Relaxed surfaces of La4GeTe3 (I4/mmm)

Miller indices refer to the conventional cell with roughly a = 6.4 Å, c = 13.0 Å. A slab's termination, or an adsorbate's site, needn't be the most stable one. Unless it was free, the lattice is the bulk crystal's, which may come from another functional.

A (001) slab (2 Ge, 8 La and 6 Te atoms), relaxed in r2SCAN with the first 8 atoms held:
16
Lattice="6.4479 0 0 0 6.4479 0 0 0 25.5157" pbc="T T F"
La 0 0 10.865
Te 3.224 0 11.05
Te 0 3.224 11.05
La 3.224 3.224 11.235
Te 0 0 14.28
La 3.224 0 14.28
La 0 3.224 14.28
Ge 3.224 3.224 14.28
Te 3.224 3.224 7.684
Ge 0 0 7.884
La 3.224 0 7.893
La 0 3.224 7.893
La 3.224 3.224 17.191
La 0 0 17.373
Te 3.224 0 17.693
Te 0 3.224 17.693

A (101) slab (3 Ge, 12 La and 9 Te atoms), relaxed in r2SCAN with the first 12 atoms held:
24
Lattice="6.4479 0 0 -3.224 7.22 0 0 0 31.5058" pbc="T T F"
La 0 2.724 12.064
Te 3.224 2.89 12.147
Te 0 5.78 13.589
La 3.224 5.78 13.589
Te 0 1.451 15.032
La 3.224 1.616 15.115
La 0 4.341 16.474
Ge 3.224 4.341 16.474
La 3.224 7.065 17.834
Te 3.224 0.011 17.916
Te 0 2.901 19.359
La 3.224 2.901 19.359
Te 3.224 1.53 7.727
La 0 1.42 8.201
Te 0 4.38 9.128
La 3.224 4.39 9.43
La 0 7.213 10.662
Ge 3.224 7.172 10.721
Te 3.224 5.797 20.862
La 0 5.939 20.988
Ge 3.224 1.518 22.123
La 0 1.54 22.151
La 3.224 4.032 23.468
Te 0 4.251 23.885
